Relaxed structures: Fd-3m ScNi2(100) on P-3m1 La2O2S(0001)

3 cells of ScNi2(100) on 5 of La2O2S(0001), with [001] along [1-100]; the film is strained by +2.4% and −1.5% in the plane and −0.3% along its normal. The learned potential PET-MAD placed the film on the substrate, for up to three pairs of terminations. DFT then relaxed up to 6 Å on each side of the interface, with the rest of the substrate held and the rest of the film rigid, and the same atoms of each slab alone.

The interface (30 La, 42 Ni, 30 O, 15 S and 21 Sc atoms), relaxed in r2SCAN+rVV10:
138
Lattice="0 7.0017 0 -10.106 -3.5008 0 0 0 44.8" pbc="T T F"
O -6.069 -1.17 6.658
O -8.09 2.33 6.658
O -4.048 2.33 6.658
O -0.005 2.33 6.658
O -2.026 5.831 6.658
La -8.091 -2.337 7.226
La -6.07 1.164 7.226
La -2.027 1.164 7.226
La -4.048 4.665 7.226
La -0.006 4.665 7.226
S -8.09 0.001 9.193
S -4.047 0.001 9.193
S -0.005 0.001 9.193
S -6.069 3.501 9.193
S -2.026 3.501 9.193
La -6.071 -1.17 11.151
La -8.092 2.331 11.151
La -4.049 2.331 11.151
La -0.007 2.331 11.151
La -2.028 5.832 11.151
O -8.085 -2.334 11.783
O -6.064 1.167 11.783
O -2.021 1.167 11.783
O -4.042 4.668 11.783
O 0 4.668 11.783
O -6.064 -1.167 13.563
O -8.085 2.334 13.563
O -4.042 2.334 13.563
O 0 2.334 13.563
O -2.021 5.835 13.563
La -8.085 -2.334 14.197
La -6.064 1.167 14.197
La -2.021 1.167 14.197
La -4.042 4.668 14.197
La 0 4.668 14.197
S -8.085 0 16.139
S -4.042 0 16.139
S 0 0 16.139
S -6.064 3.501 16.139
S -2.021 3.501 16.139
La -6.064 -1.167 18.08
La -8.085 2.334 18.08
La -4.042 2.334 18.08
La 0 2.334 18.08
La -2.021 5.835 18.08
O -8.085 -2.334 18.714
O -6.064 1.167 18.714
O -2.021 1.167 18.714
O -4.042 4.668 18.714
O 0 4.668 18.714
O -6.064 -1.167 20.494
O -8.085 2.334 20.494
O -4.042 2.334 20.494
O 0 2.334 20.494
O -2.021 5.835 20.494
La -8.095 -2.33 21.116
La -6.056 1.161 21.12
La -2.031 1.174 21.137
La -4.034 4.67 21.135
La -0.015 4.67 21.128
S -8.063 -0.016 23.017
S -0.1 0.05 23.022
S -6.008 3.505 23.048
S -2.063 3.466 23.136
S -4.022 -0.006 23.156
La -8.151 2.41 24.741
La -6.085 -1.177 25.043
La -10.072 -1.089 25.011
La -4.153 2.298 25.078
La -2.028 5.772 25.175
O -10.036 1.254 25.446
O -8.145 -2.346 25.475
O -6.269 1.238 25.811
O -4.134 4.544 25.756
O -1.429 0.87 26.084
Ni -9.704 1.727 27.308
Ni -2.857 1.772 27.312
Ni -8.094 3.91 27.289
Ni -4.723 0.203 27.367
Ni -1.431 3.635 27.514
Ni -6.413 -1.441 27.708
Sc -7.006 1.271 27.753
Sc -3.969 4.512 27.803
Sc -0.564 0.752 27.949
Ni -3.093 0.068 29.009
Ni -4.598 1.984 28.967
Ni -6.468 3.603 29.032
Ni -1.292 5.41 29.03
Ni -9.754 0.13 29.055
Ni -8.141 -1.66 29.165
Sc -5.551 -0.668 29.849
Sc -8.873 2.701 29.778
Sc -2.188 2.774 29.758
Ni -9.809 -1.599 30.733
Ni -8.106 0.142 30.717
Ni -1.385 0.16 30.679
Ni -6.341 1.857 30.669
Ni -4.74 3.673 30.673
Ni -3.016 5.374 30.682
Sc -7.25 -2.496 31.542
Sc -3.853 1.046 31.534
Sc -0.515 4.525 31.537
Ni -9.789 -3.375 32.376
Ni -4.713 -1.602 32.384
Ni -6.407 0.146 32.397
Ni -8.072 1.909 32.376
Ni -1.365 1.882 32.398
Ni -3.044 3.634 32.378
Sc -8.936 -0.734 33.222
Sc -2.199 -0.734 33.222
Sc -5.568 2.767 33.222
Ni -6.418 -1.611 34.085
Ni -4.716 0.141 34.086
Ni -9.787 1.89 34.085
Ni -3.05 1.89 34.085
Ni -8.085 3.642 34.086
Ni -1.348 3.642 34.086
Sc -7.251 1.017 34.893
Sc -0.513 1.017 34.893
Sc -3.882 4.518 34.893
Ni -8.104 -1.626 35.819
Ni -9.769 0.157 35.82
Ni -3.032 0.157 35.82
Ni -4.736 1.875 35.819
Ni -6.401 3.658 35.82
Ni -1.367 5.376 35.819
Sc -5.569 -0.736 36.518
Sc -8.937 2.765 36.518
Sc -2.2 2.765 36.518
Ni -9.85 -1.618 37.433
Ni -8.022 0.142 37.436
Ni -1.285 0.142 37.436
Ni -6.481 1.883 37.433
Ni -4.653 3.643 37.436
Ni -3.112 5.384 37.433
Sc -7.254 -2.488 38.224
Sc -3.886 1.013 38.224
Sc -0.517 4.514 38.224

The strained slab of Fd-3m ScNi2(100) alone (42 Ni and 21 Sc atoms), relaxed in r2SCAN+rVV10:
63
Lattice="0 7.0017 0 -10.106 -3.5008 0 0 0 24" pbc="T T F"
Ni -6.404 -1.586 6.618
Ni -4.806 0.142 6.617
Ni -9.773 1.915 6.618
Ni -3.035 1.915 6.618
Ni -8.175 3.643 6.617
Ni -1.437 3.643 6.617
Sc -7.291 1.027 7.151
Sc -0.554 1.027 7.151
Sc -3.922 4.528 7.151
Ni -8.121 -1.594 8.178
Ni -9.828 0.15 8.178
Ni -3.091 0.15 8.178
Ni -4.753 1.906 8.178
Ni -6.459 3.651 8.178
Ni -1.384 5.407 8.178
Sc -5.606 -0.722 8.95
Sc -8.974 2.779 8.95
Sc -2.237 2.779 8.95
Ni -9.809 -1.596 9.824
Ni -8.14 0.15 9.824
Ni -1.403 0.15 9.824
Ni -6.441 1.905 9.824
Ni -4.772 3.651 9.824
Ni -3.072 5.406 9.824
Sc -7.29 -2.472 10.691
Sc -3.922 1.029 10.691
Sc -0.553 4.529 10.691
Ni -9.82 -3.346 11.525
Ni -4.761 -1.599 11.525
Ni -6.451 0.155 11.525
Ni -8.13 1.901 11.525
Ni -1.392 1.901 11.525
Ni -3.082 3.655 11.525
Sc -8.975 -0.722 12.363
Sc -2.238 -0.722 12.363
Sc -5.607 2.779 12.363
Ni -6.457 -1.599 13.227
Ni -4.755 0.153 13.228
Ni -9.826 1.902 13.227
Ni -3.089 1.902 13.227
Ni -8.124 3.654 13.228
Ni -1.387 3.653 13.228
Sc -7.29 1.029 14.034
Sc -0.552 1.029 14.034
Sc -3.921 4.53 14.034
Ni -8.143 -1.614 14.96
Ni -9.808 0.169 14.961
Ni -3.071 0.169 14.961
Ni -4.774 1.887 14.96
Ni -6.44 3.67 14.961
Ni -1.406 5.388 14.96
Sc -5.608 -0.724 15.659
Sc -8.976 2.777 15.659
Sc -2.239 2.777 15.659
Ni -9.889 -1.606 16.575
Ni -8.061 0.154 16.578
Ni -1.324 0.154 16.578
Ni -6.52 1.895 16.575
Ni -4.692 3.655 16.578
Ni -3.151 5.396 16.575
Sc -7.293 -2.476 17.366
Sc -3.925 1.025 17.366
Sc -0.556 4.526 17.366

The interface (30 La, 42 Ni, 30 O, 15 S and 21 Sc atoms), relaxed in r2SCAN+rVV10:
138
Lattice="0 7.0017 0 -10.106 -3.5008 0 0 0 46.08" pbc="T T F"
O -6.069 -1.17 7.129
O -8.09 2.33 7.129
O -4.048 2.33 7.129
O -0.005 2.33 7.129
O -2.026 5.831 7.129
La -8.091 -2.337 7.697
La -6.07 1.164 7.697
La -2.027 1.164 7.697
La -4.048 4.665 7.697
La -0.006 4.665 7.697
S -8.09 0.001 9.665
S -4.047 0.001 9.665
S -0.005 0.001 9.665
S -6.069 3.501 9.665
S -2.026 3.501 9.665
La -6.071 -1.17 11.622
La -8.092 2.331 11.622
La -4.049 2.331 11.622
La -0.007 2.331 11.622
La -2.028 5.832 11.622
O -8.085 -2.334 12.254
O -6.064 1.167 12.254
O -2.021 1.167 12.254
O -4.042 4.668 12.254
O 0 4.668 12.254
O -6.064 -1.167 14.034
O -8.085 2.334 14.034
O -4.042 2.334 14.034
O 0 2.334 14.034
O -2.021 5.835 14.034
La -8.085 -2.334 14.668
La -6.064 1.167 14.668
La -2.021 1.167 14.668
La -4.042 4.668 14.668
La 0 4.668 14.668
S -8.085 0 16.61
S -4.042 0 16.61
S 0 0 16.61
S -6.064 3.501 16.61
S -2.021 3.501 16.61
La -6.064 -1.167 18.551
La -8.085 2.334 18.551
La -4.042 2.334 18.551
La 0 2.334 18.551
La -2.021 5.835 18.551
O -8.085 -2.334 19.185
O -6.064 1.167 19.185
O -2.021 1.167 19.185
O -4.042 4.668 19.185
O 0 4.668 19.185
O -6.064 -1.167 20.965
O -8.085 2.334 20.965
O -4.042 2.334 20.965
O 0 2.334 20.965
O -2.021 5.835 20.965
La -8.104 -2.333 21.597
La -6.071 1.163 21.58
La -2.003 1.178 21.612
La -4.024 4.663 21.592
La -0.01 4.669 21.623
S -6.111 3.487 23.447
S -8.164 -0.018 23.541
S -3.944 0.02 23.488
S -1.961 3.472 23.619
S -0.038 0.019 23.656
La -6.004 -1.096 25.211
La -4.13 2.363 25.323
La -8.092 2.34 25.469
La -2.039 5.81 25.667
La -10.024 -1.24 25.789
O -6.084 1.14 25.868
O -4.122 4.663 25.863
O -7.762 -2.393 26.184
O -10.099 1.058 26.266
O -2.272 1.173 26.457
Ni -6.906 0.711 27.569
Ni -4.022 4.272 27.706
Ni -0.791 0.515 27.785
Sc -7.127 -2.205 28.093
Sc -9.864 1.437 28.247
Sc -2.95 1.703 28.371
Ni -7.334 2.362 29.213
Ni -9.151 -2.945 29.263
Ni -3.831 -1.007 29.28
Ni -0.455 2.45 29.262
Ni -2.284 4.182 29.256
Ni -5.586 0.763 29.377
Sc -4.908 3.389 29.993
Sc -1.428 -0.266 30.144
Sc -8.094 -0.184 30.098
Ni -5.563 -1.061 30.885
Ni -3.882 0.734 30.933
Ni -2.193 2.442 30.922
Ni -7.337 4.217 30.866
Ni -0.534 4.207 30.907
Ni -8.939 2.4 30.952
Sc -9.808 -1.931 31.773
Sc -6.418 1.586 31.798
Sc -3.109 5.013 31.78
Ni -7.261 -1.055 32.6
Ni -8.966 0.677 32.634
Ni -2.219 0.698 32.636
Ni -3.889 2.455 32.613
Ni -5.613 4.182 32.598
Ni -0.534 5.933 32.629
Sc -4.747 -0.186 33.472
Sc -8.116 3.314 33.472
Sc -1.378 3.314 33.472
Ni -8.966 -1.065 34.305
Ni -7.264 0.692 34.311
Ni -0.527 0.692 34.311
Ni -5.597 2.436 34.305
Ni -3.895 4.192 34.311
Ni -2.228 5.937 34.305
Sc -6.452 -1.918 35.154
Sc -9.82 1.583 35.154
Sc -3.083 1.583 35.154
Ni -8.941 -2.81 36.029
Ni -3.908 -1.074 36.03
Ni -5.572 0.691 36.029
Ni -7.276 2.427 36.03
Ni -0.539 2.427 36.03
Ni -2.203 4.191 36.029
Sc -8.174 -0.147 36.787
Sc -1.437 -0.147 36.787
Sc -4.806 3.353 36.787
Ni -5.633 -1.071 37.671
Ni -3.868 0.689 37.703
Ni -9.001 2.43 37.671
Ni -2.264 2.43 37.671
Ni -7.237 4.189 37.703
Ni -0.5 4.189 37.703
Sc -9.87 -1.905 38.535
Sc -6.501 1.596 38.535
Sc -3.132 5.097 38.535
Ni -7.57 -0.811 38.994
Ni -4.202 2.689 38.994
Ni -0.833 6.19 38.994

The strained slab of Fd-3m ScNi2(100) alone (42 Ni and 21 Sc atoms), relaxed in r2SCAN+rVV10:
63
Lattice="0 7.0017 0 -10.106 -3.5008 0 0 0 25.6" pbc="T T F"
Ni -7.556 0.468 7.261
Ni -0.82 0.468 7.261
Ni -4.187 3.969 7.261
Sc -6.524 -1.978 7.698
Sc -9.895 1.521 7.698
Sc -3.159 1.519 7.697
Ni -9.017 -2.803 8.592
Ni -3.871 -1.07 8.561
Ni -5.649 0.698 8.592
Ni -7.24 2.431 8.561
Ni -0.503 2.43 8.561
Ni -2.28 4.198 8.592
Sc -8.182 -0.224 9.471
Sc -1.445 -0.223 9.472
Sc -4.813 3.277 9.472
Ni -5.581 -1.075 10.219
Ni -3.927 0.693 10.225
Ni -8.95 2.426 10.219
Ni -2.212 2.426 10.219
Ni -7.296 4.194 10.225
Ni -0.559 4.194 10.225
Sc -9.833 -1.965 11.123
Sc -6.465 1.535 11.122
Sc -3.096 5.036 11.122
Ni -7.272 -1.064 11.947
Ni -3.903 2.437 11.947
Ni -0.535 5.937 11.947
Ni -8.98 0.69 11.961
Ni -2.243 0.69 11.961
Ni -5.612 4.191 11.961
Sc -4.753 -0.188 12.802
Sc -8.122 3.312 12.802
Sc -1.385 3.312 12.802
Ni -8.972 -1.067 13.635
Ni -7.271 0.69 13.641
Ni -0.533 0.69 13.641
Ni -5.604 2.434 13.635
Ni -3.902 4.19 13.641
Ni -2.235 5.935 13.635
Sc -6.458 -1.92 14.484
Sc -9.826 1.581 14.484
Sc -3.089 1.581 14.484
Ni -8.947 -2.812 15.358
Ni -3.914 -1.076 15.36
Ni -5.578 0.689 15.358
Ni -7.283 2.425 15.36
Ni -0.545 2.425 15.36
Ni -2.209 4.19 15.358
Sc -8.181 -0.149 16.117
Sc -1.443 -0.149 16.117
Sc -4.812 3.351 16.117
Ni -5.639 -1.073 17.001
Ni -3.875 0.687 17.033
Ni -9.008 2.428 17.001
Ni -2.27 2.428 17.001
Ni -7.243 4.187 17.033
Ni -0.506 4.187 17.033
Sc -9.876 -1.907 17.864
Sc -6.508 1.594 17.864
Sc -3.139 5.095 17.864
Ni -7.577 -0.814 18.323
Ni -4.208 2.687 18.323
Ni -0.84 6.188 18.323

The interface (30 La, 42 Ni, 30 O, 15 S and 21 Sc atoms), relaxed in r2SCAN+rVV10:
138
Lattice="0 7.0017 0 -10.106 -3.5008 0 0 0 46.08" pbc="T T F"
O -6.069 -1.17 7.138
O -8.09 2.33 7.138
O -4.048 2.33 7.138
O -0.005 2.33 7.138
O -2.026 5.831 7.138
La -8.091 -2.337 7.706
La -6.07 1.164 7.706
La -2.027 1.164 7.706
La -4.048 4.665 7.706
La -0.006 4.665 7.706
S -8.09 0.001 9.673
S -4.047 0.001 9.673
S -0.005 0.001 9.673
S -6.069 3.501 9.673
S -2.026 3.501 9.673
La -6.071 -1.17 11.63
La -8.092 2.331 11.63
La -4.049 2.331 11.63
La -0.007 2.331 11.63
La -2.028 5.832 11.63
O -8.085 -2.334 12.262
O -6.064 1.167 12.262
O -2.021 1.167 12.262
O -4.042 4.668 12.262
O 0 4.668 12.262
O -6.064 -1.167 14.043
O -8.085 2.334 14.043
O -4.042 2.334 14.043
O 0 2.334 14.043
O -2.021 5.835 14.043
La -8.085 -2.334 14.677
La -6.064 1.167 14.677
La -2.021 1.167 14.677
La -4.042 4.668 14.677
La 0 4.668 14.677
S -8.085 0 16.618
S -4.042 0 16.618
S 0 0 16.618
S -6.064 3.501 16.618
S -2.021 3.501 16.618
La -6.064 -1.167 18.559
La -8.085 2.334 18.559
La -4.042 2.334 18.559
La 0 2.334 18.559
La -2.021 5.835 18.559
O -8.085 -2.334 19.194
O -6.064 1.167 19.194
O -2.021 1.167 19.194
O -4.042 4.668 19.194
O 0 4.668 19.194
O -6.064 -1.167 20.974
O -8.085 2.334 20.974
O -4.042 2.334 20.974
O 0 2.334 20.974
O -2.021 5.835 20.974
La -8.086 -2.33 21.603
La -6.06 1.17 21.606
La -2.024 1.161 21.62
La -4.034 4.67 21.613
La -0.009 4.668 21.609
S -8.138 0.04 23.472
S -6.001 3.545 23.485
S -3.971 -0.046 23.592
S -0.074 6.956 23.578
S -2.028 3.477 23.656
La -6.151 -1.039 25.387
La -8.001 2.471 25.358
La -10.038 -1.249 25.496
La -4.118 2.239 25.552
La -2.018 5.67 25.699
O -8.047 -2.248 25.766
O -6.125 1.232 25.767
O -2.019 1.018 26.205
O -9.886 1.104 26.179
O -4.25 4.631 26.223
Sc -9.493 1.17 28.131
Sc -1.973 1.137 28.193
Sc -4.649 4.524 28.175
Ni -7.958 -1.533 28.925
Ni -5.991 0.206 28.95
Ni -9.534 -3.284 28.97
Ni -4.458 2 28.985
Ni -1.458 5.653 29.041
Ni -2.463 3.628 29.057
Sc -7.032 2.81 29.603
Sc -3.667 -0.514 30.069
Sc -0.223 2.708 30.068
Ni -6.178 -1.575 30.531
Ni -7.82 0.253 30.521
Ni -1.073 0.263 30.744
Ni -9.603 1.949 30.653
Ni -2.812 1.955 30.747
Ni -4.405 3.746 30.675
Sc -8.571 -2.498 31.511
Sc -5.423 1.191 31.53
Sc -1.946 4.598 31.572
Ni -7.855 1.971 32.311
Ni -6.147 3.728 32.32
Ni -4.516 -1.511 32.379
Ni -9.486 0.213 32.375
Ni -2.784 0.23 32.434
Ni -1.107 1.972 32.439
Sc -7.004 -0.653 33.206
Sc -3.641 2.845 33.239
Sc -0.251 6.361 33.232
Ni -9.526 -1.524 34.07
Ni -4.473 0.226 34.07
Ni -6.158 1.976 34.07
Ni -7.842 3.727 34.07
Ni -1.105 3.727 34.07
Ni -2.789 5.477 34.07
Sc -8.685 1.101 34.93
Sc -1.948 1.101 34.93
Sc -5.317 4.602 34.93
Ni -9.521 -3.268 35.762
Ni -7.849 -1.533 35.763
Ni -6.152 0.233 35.762
Ni -4.48 1.968 35.763
Ni -2.784 3.734 35.762
Ni -1.112 5.469 35.763
Sc -3.63 -0.648 36.631
Sc -6.999 2.852 36.631
Sc -0.262 2.852 36.631
Ni -6.154 -1.518 37.408
Ni -7.845 0.221 37.407
Ni -1.107 0.221 37.407
Ni -9.522 1.983 37.408
Ni -2.785 1.982 37.408
Ni -4.476 3.722 37.407
Sc -8.684 -2.399 38.41
Sc -5.316 1.102 38.41
Sc -1.947 4.603 38.41
Ni -4.419 -1.497 38.966
Ni -9.571 0.206 38.969
Ni -2.833 0.206 38.969
Ni -7.788 2.004 38.966
Ni -1.051 2.004 38.966
Ni -6.202 3.707 38.969

The strained slab of Fd-3m ScNi2(100) alone (42 Ni and 21 Sc atoms), relaxed in r2SCAN+rVV10:
63
Lattice="0 7.0017 0 -10.106 -3.5008 0 0 0 24" pbc="T T F"
Sc -8.685 1.104 6.628
Sc -1.947 1.104 6.628
Sc -5.316 4.605 6.628
Ni -9.45 -3.264 7.413
Ni -7.918 -1.531 7.414
Ni -6.081 0.237 7.413
Ni -4.549 1.97 7.414
Ni -2.712 3.738 7.413
Ni -1.181 5.471 7.414
Sc -3.631 -0.647 8.341
Sc -6.999 2.854 8.341
Sc -0.262 2.854 8.341
Ni -6.169 -1.541 9.029
Ni -7.829 0.249 9.028
Ni -1.092 0.249 9.028
Ni -9.538 1.96 9.029
Ni -2.8 1.96 9.029
Ni -4.46 3.75 9.028
Sc -8.683 -2.397 9.942
Sc -5.314 1.104 9.942
Sc -1.946 4.605 9.942
Ni -4.486 -1.523 10.775
Ni -9.512 0.231 10.775
Ni -2.775 0.231 10.775
Ni -7.854 1.978 10.775
Ni -1.117 1.978 10.775
Ni -6.144 3.732 10.775
Sc -6.999 -0.645 11.625
Sc -3.631 2.856 11.625
Sc -0.262 6.356 11.625
Ni -9.525 -1.52 12.467
Ni -4.472 0.23 12.467
Ni -6.157 1.98 12.467
Ni -7.841 3.731 12.467
Ni -1.103 3.731 12.467
Ni -2.788 5.481 12.467
Sc -8.684 1.105 13.327
Sc -1.947 1.105 13.327
Sc -5.315 4.606 13.327
Ni -9.52 -3.264 14.158
Ni -7.848 -1.529 14.159
Ni -6.151 0.237 14.158
Ni -4.479 1.972 14.159
Ni -2.782 3.738 14.158
Ni -1.11 5.473 14.159
Sc -3.629 -0.644 15.028
Sc -6.998 2.856 15.028
Sc -0.261 2.856 15.028
Ni -6.152 -1.514 15.804
Ni -7.844 0.225 15.803
Ni -1.106 0.225 15.803
Ni -9.521 1.987 15.804
Ni -2.784 1.987 15.804
Ni -4.475 3.726 15.803
Sc -8.683 -2.395 16.806
Sc -5.314 1.106 16.806
Sc -1.946 4.607 16.806
Ni -4.418 -1.493 17.362
Ni -9.569 0.21 17.366
Ni -2.832 0.21 17.366
Ni -7.787 2.008 17.362
Ni -1.05 2.008 17.362
Ni -6.201 3.711 17.366
